Relaxed structures from a DFT study of interstitial As in GaAs (F-43m)

They can include metastable forms and reference structures, such as a clean host or a free molecule. Learned potentials proposed many of the starting structures, and made any amorphous part.

A periodic cell (As129Ga128, charge -1), relaxed in r2SCAN:
257
Lattice="-11.3357 11.3357 11.3357 11.3357 -11.3357 11.3357 11.3357 11.3357 -11.3357" pbc="T T T"
Ga 11.333 11.332 -11.332
As 12.75 9.917 -9.912
Ga 11.333 8.497 -8.499
Ga 8.5 11.338 -8.498
As 9.916 9.917 -7.084
Ga 8.495 8.496 -5.676
Ga 14.171 8.497 -5.671
As 9.915 7.078 -4.266
As 15.592 7.075 -4.264
As 7.075 9.914 -4.266
As 7.075 15.594 -4.262
As 7.085 4.256 -4.232
As 4.25 7.09 -4.239
Ga 14.175 5.614 -2.89
Ga 11.332 8.491 -2.856
Ga 8.492 11.33 -2.858
Ga 5.633 14.174 -2.873
Ga 2.837 5.726 -2.767
Ga 8.505 5.675 -2.832
Ga 5.671 8.505 -2.829
Ga 2.835 11.337 -2.827
Ga 2.835 17.009 -2.833
Ga 5.752 2.849 -2.722
As 12.742 7.005 -1.506
As 7.029 12.743 -1.487
As 1.42 1.416 -1.407
As 18.397 1.416 -1.377
As 15.592 4.242 -1.43
As 4.261 4.272 -1.385
As 9.918 4.252 -1.412
As 1.413 7.123 -1.367
As 7.087 7.089 -1.41
As 4.256 9.922 -1.408
As 9.906 9.908 -1.45
As 1.416 12.754 -1.413
As 4.25 15.588 -1.422
As 7.139 1.407 -1.347
As 1.426 18.34 -1.328
Ga 14.186 8.372 -0.125
Ga 8.416 14.185 -0.112
Ga 5.676 -0.006 0.025
Ga 16.983 0 0.024
Ga 2.835 2.839 0.007
Ga 8.536 2.838 0.039
Ga 14.168 2.838 -0.004
Ga -0.004 5.681 0.025
Ga 5.672 5.684 0.022
Ga 11.333 5.673 0
Ga 17.009 5.656 -0.004
Ga 2.839 8.527 0.029
Ga 8.507 8.507 0.001
Ga -0.005 11.339 0.003
Ga 5.683 11.333 0.005
Ga 11.317 11.321 -0.027
Ga 2.839 14.167 0.001
Ga 2.836 19.827 0.023
Ga -0.006 16.95 0.057
As 12.765 9.754 1.223
As 9.818 12.804 1.27
As 7.093 -1.421 1.432
As 18.412 -1.416 1.431
As -1.415 1.416 1.424
As 4.252 1.42 1.424
As 9.942 1.415 1.439
As 15.572 1.423 1.429
As 18.419 4.249 1.425
As 1.42 4.258 1.426
As 7.093 4.258 1.428
As 12.754 4.256 1.414
As -1.425 7.096 1.43
As 4.26 7.104 1.436
As 9.927 7.101 1.427
As 15.597 7.07 1.398
As 1.413 9.935 1.432
As 7.116 9.934 1.433
As 4.261 12.752 1.414
As -1.423 18.41 1.43
As 4.253 18.414 1.432
As 1.422 15.55 1.452
Ga 5.673 -2.84 2.842
Ga 17 -2.835 2.839
Ga 2.834 0 2.836
Ga 8.51 0 2.842
Ga 14.16 0 2.835
Ga 0 2.838 2.837
Ga 5.671 2.839 2.836
Ga 11.347 2.842 2.842
Ga 16.995 2.84 2.841
Ga -2.843 5.675 2.841
Ga 2.838 5.678 2.839
Ga 8.508 5.681 2.835
Ga 14.169 5.68 2.827
Ga -0.008 8.514 2.843
Ga 5.692 8.514 2.84
Ga 11.36 8.536 2.833
Ga 2.843 11.34 2.835
Ga 8.568 11.369 2.831
Ga 5.682 14.169 2.826
Ga 2.838 16.992 2.845
Ga -0.009 14.147 2.85
As 15.578 -1.419 4.249
As -1.42 4.256 4.249
As 4.265 9.928 4.25
As 7.099 12.75 4.242
As 18.412 -4.258 4.255
As 12.752 -4.237 4.251
As 4.252 -1.419 4.25
As 9.926 -1.419 4.253
As 1.416 1.418 4.251
As 7.088 1.42 4.251
As 12.752 1.418 4.251
As 18.416 1.42 4.251
As 4.253 4.256 4.253
As 9.925 4.26 4.251
As 15.579 4.26 4.251
As 1.416 7.095 4.251
As 7.098 7.093 4.261
As 12.752 7.091 4.251
As -1.432 9.928 4.253
As 9.988 9.977 4.308
As 1.416 12.737 4.251
As -1.43 15.576 4.251
As 4.262 15.576 4.251
As 1.416 18.414 4.251
Ga 16.994 -5.673 5.674
Ga 11.333 -5.646 5.668
Ga 8.504 -2.835 5.663
Ga 14.17 -2.831 5.677
Ga -0.001 0 5.666
Ga 5.668 0.002 5.664
Ga 11.344 0 5.667
Ga 16.994 0 5.66
Ga -2.838 2.839 5.666
Ga 2.833 2.838 5.665
Ga 8.509 2.84 5.661
Ga 14.157 2.842 5.66
Ga -0.005 5.678 5.663
Ga 5.676 5.675 5.661
Ga 11.335 5.68 5.675
Ga -2.86 8.514 5.662
Ga 2.84 8.514 5.659
Ga 8.538 8.522 5.651
Ga -0.01 11.34 5.667
Ga 5.688 11.336 5.672
Ga 2.842 14.147 5.652
Ga -2.85 14.169 5.676
Ga -0.006 16.992 5.657
Ga 11.309 11.273 6.006
As 9.914 -4.243 7.09
As 1.418 -1.419 7.078
As 7.092 -1.416 7.071
As 12.753 -1.416 7.093
As -1.419 1.42 7.078
As 4.247 1.416 7.078
As 9.932 1.423 7.073
As 15.562 1.415 7.063
As 7.085 4.249 7.077
As 1.413 4.258 7.076
As 12.75 4.256 7.088
As -1.428 7.104 7.066
As 4.257 7.096 7.072
As 9.906 7.07 7.104
As -4.284 9.934 7.07
As 1.42 9.935 7.07
As 7.094 9.911 7.089
As 4.262 12.749 7.082
As -1.428 12.752 7.088
As 1.411 15.55 7.05
As 12.723 -6.979 7.181
As -6.985 12.804 7.232
As 9.842 12.788 7.183
As 12.739 9.753 7.279
Ga 11.332 -8.484 8.537
Ga 8.505 -5.668 8.508
Ga 5.677 -2.838 8.483
Ga 11.337 -2.831 8.511
Ga 2.835 -0.004 8.499
Ga 8.521 0 8.478
Ga -0.002 2.839 8.495
Ga 5.669 2.835 8.485
Ga 11.336 2.838 8.507
Ga -2.84 5.684 8.48
Ga 2.837 5.681 8.478
Ga 8.495 5.656 8.506
Ga -5.674 8.507 8.501
Ga -0.006 8.527 8.473
Ga 5.672 8.505 8.501
Ga -8.484 11.321 8.529
Ga -2.851 11.333 8.497
Ga 2.838 11.339 8.499
Ga -0.006 14.167 8.501
Ga 5.68 14.163 8.5
Ga 11.318 8.372 8.628
Ga 8.458 11.326 8.555
As 9.914 -7.071 9.949
As 7.085 -4.252 9.916
As 4.26 -1.435 9.894
As 9.917 -1.414 9.918
As 1.413 1.416 9.909
As 7.107 1.416 9.879
As 9.912 4.241 9.932
As -1.428 4.272 9.887
As 4.255 4.265 9.889
As -4.255 7.089 9.913
As 1.42 7.123 9.869
As 7.084 7.084 9.922
As -1.423 9.922 9.91
As 4.252 9.922 9.919
As 9.908 9.9 9.944
As 1.417 12.754 9.915
As -7.073 9.908 9.952
Ga 8.497 -2.831 11.337
Ga 5.71 -0.01 11.283
Ga 8.488 2.827 11.338
Ga 2.836 2.851 11.301
Ga -5.672 5.674 11.334
Ga -0.004 5.726 11.269
Ga 5.663 5.667 11.33
Ga -2.838 8.505 11.331
Ga 2.832 8.505 11.327
Ga -0.003 11.337 11.329
Ga 8.5 -8.501 11.353
Ga 8.491 8.498 11.355
As 7.075 -1.425 12.749
As 4.327 1.453 12.655
As -4.252 4.256 12.734
As 1.445 4.357 12.657
As -1.417 7.09 12.741
As 4.254 7.093 12.747
As 1.415 9.919 12.745
As 9.906 1.413 12.756
As 7.07 4.249 12.757
Ga 2.859 -0.062 13.832
Ga -0.067 2.987 13.943
Ga 5.631 -2.814 14.187
Ga 8.48 0 14.166
Ga 5.658 2.831 14.185
Ga -2.826 5.663 14.164
Ga 2.835 5.69 14.17
Ga 8.49 5.661 14.173
Ga -0.002 8.505 14.161
As 0.808 0.91 14.574
As 4.18 -1.359 15.53
As 7.07 -4.243 15.577
As 7.069 1.415 15.596
As -1.394 4.253 15.573
As 4.227 4.253 15.6
As -4.243 7.078 15.582
As 2.025 0.909 16.6
Ga 5.66 -5.655 17.002
Ga 2.808 -2.8 17.005
Ga 5.6 0.033 17.007
Ga -2.825 2.831 16.989
Ga -5.657 5.661 17.001
Ga 2.899 2.986 17.23
As 4.242 -4.235 18.411
As -4.237 4.249 18.417
